Relaxed surfaces of Fe5Ga3 (I4/mmm)

Miller indices refer to the conventional cell with roughly a = 5.2 Å, c = 7.4 Å. A slab's termination, or an adsorbate's site, needn't be the most stable one. Unless it was free, the lattice is the bulk crystal's, which may come from another functional.

A (101) slab (15 Fe and 9 Ga atoms, net moment 38.9 μB), relaxed in r2SCAN with the first 8 atoms held:
24
Lattice="5.2345 0 0 -2.612 4.5362 0 0 0 24.8284" pbc="T T F"
Fe 2.607 0.006 11.345
Ga 5.224 0.006 11.345
Ga 1.301 2.274 11.345
Fe 3.918 2.274 11.345
Fe 1.296 0.764 13.483
Ga 3.913 0.764 13.483
Fe -0.01 3.032 13.483
Fe 2.607 3.032 13.483
Ga -0.06 3.061 6.772
Ga 3.858 0.796 6.952
Fe 1.246 0.833 7.21
Fe 2.522 3.041 7.21
Fe -0.018 1.525 9.213
Fe 2.607 1.519 9.219
Ga -1.289 3.771 9.189
Fe 1.292 3.791 9.213
Fe -0.011 1.516 15.643
Ga 2.563 1.544 15.635
Ga -1.315 3.786 15.596
Fe 1.303 3.79 15.643
Fe 5.218 0.009 17.723
Fe -1.272 2.241 17.659
Fe 0.046 4.52 17.659
Ga 1.316 2.265 18.089

A (110) slab (15 Fe and 9 Ga atoms, net moment 39.7 μB), relaxed in r2SCAN with the first 8 atoms held:
24
Lattice="5.2345 0 0 0.0104 5.2345 0 0 0 23.4025" pbc="T T F"
Ga 1.311 1.309 10.775
Fe 3.928 1.309 10.775
Fe 1.316 3.926 10.775
Ga 3.934 3.926 10.775
Ga 0 0 12.628
Fe 2.617 0 12.628
Fe 0.005 2.617 12.628
Fe 2.622 2.617 12.628
Ga 1.275 1.272 6.986
Ga 3.97 3.962 6.986
Fe 3.963 1.274 7.215
Fe 1.282 3.96 7.215
Ga 2.622 2.617 8.899
Fe 0 0 8.954
Fe 2.617 0 8.975
Fe 0.005 2.617 8.975
Fe 3.95 1.287 14.454
Ga 1.376 1.373 14.496
Fe 1.295 3.947 14.454
Ga 3.869 3.861 14.496
Fe 0 0 16.166
Fe 2.617 0 16.273
Fe 0.005 2.617 16.273
Ga 2.622 2.617 16.691

A (100) slab (20 Fe and 12 Ga atoms, net moment 53.2 μB), relaxed in r2SCAN:
32
Lattice="5.2397 0 0 0 7.3953 0 0 0 24.6193" pbc="T T F"
Fe 1.335 1.849 7.369
Fe 3.905 1.849 7.369
Ga 0 3.878 8.145
Ga 2.62 7.12 8.088
Fe 2.62 3.726 8.431
Ga 0 7.327 8.357
Fe 1.295 5.57 9.677
Fe 3.945 5.57 9.677
Fe 1.312 1.849 9.757
Fe 3.928 1.849 9.757
Ga 0 3.727 10.953
Ga 2.62 3.737 11
Fe 0 7.394 11.015
Ga 2.62 7.384 10.955
Fe 1.312 1.865 12.311
Fe 3.928 1.865 12.311
Fe 1.308 5.562 12.308
Fe 3.932 5.562 12.308
Ga 0 0.04 13.619
Fe 2.62 3.696 13.604
Ga 2.62 0.029 13.666
Ga 0 3.687 13.664
Fe 1.325 1.872 14.942
Fe 3.915 1.872 14.942
Fe 1.308 5.547 14.863
Fe 3.931 5.547 14.863
Fe 0 0.029 16.189
Ga 2.62 3.629 16.262
Ga 2.62 0.18 16.475
Ga 0 3.422 16.532
Fe 1.285 5.547 17.25
Fe 3.954 5.547 17.25

A (301) slab (30 Fe and 18 Ga atoms, net moment 79.4 μB), relaxed in r2SCAN with the first 24 atoms held:
48
Lattice="5.2397 0 0 -2.6198 11.3982 0 0 0 25.1887" pbc="T T F"
Fe 1.31 5.097 10.47
Fe 3.93 5.097 10.47
Ga 0 10.796 10.47
Ga 2.62 10.796 10.47
Ga 0 2.997 11.319
Fe 2.62 2.997 11.319
Fe -1.31 8.696 11.319
Fe 1.31 8.696 11.319
Fe 1.31 0.896 12.169
Fe 3.93 0.896 12.169
Ga 0 6.595 12.169
Ga 2.62 6.595 12.169
Fe 1.31 4.495 13.019
Fe 3.93 4.495 13.019
Ga 0 10.194 13.019
Fe 2.62 10.194 13.019
Ga 0 2.394 13.869
Ga 2.62 2.394 13.869
Fe -1.31 8.093 13.869
Fe 1.31 8.093 13.869
Fe 1.31 0.294 14.719
Fe 3.93 0.294 14.719
Fe 0 5.993 14.719
Ga 2.62 5.993 14.719
Fe 1.295 2.007 7.37
Fe 3.945 2.007 7.37
Ga 0 11.191 7.652
Fe 2.62 11.36 7.99
Ga 0 3.911 8.571
Ga 2.62 3.673 8.769
Fe -1.291 9.258 8.891
Fe 1.291 9.258 8.891
Ga 2.62 7.11 9.361
Fe 0 7.188 9.631
Fe 1.316 1.483 9.684
Fe 3.924 1.483 9.684
Fe 1.31 3.911 15.511
Fe 3.93 3.911 15.511
Ga 2.62 9.649 15.643
Ga 0 9.777 15.891
Fe -1.268 7.541 16.266
Fe 1.268 7.541 16.266
Fe 2.62 1.803 16.37
Ga 0 1.6 16.585
Ga 0 5.548 17.322
Ga 2.62 5.613 17.473
Fe 1.327 3.402 17.837
Fe 3.913 3.402 17.837
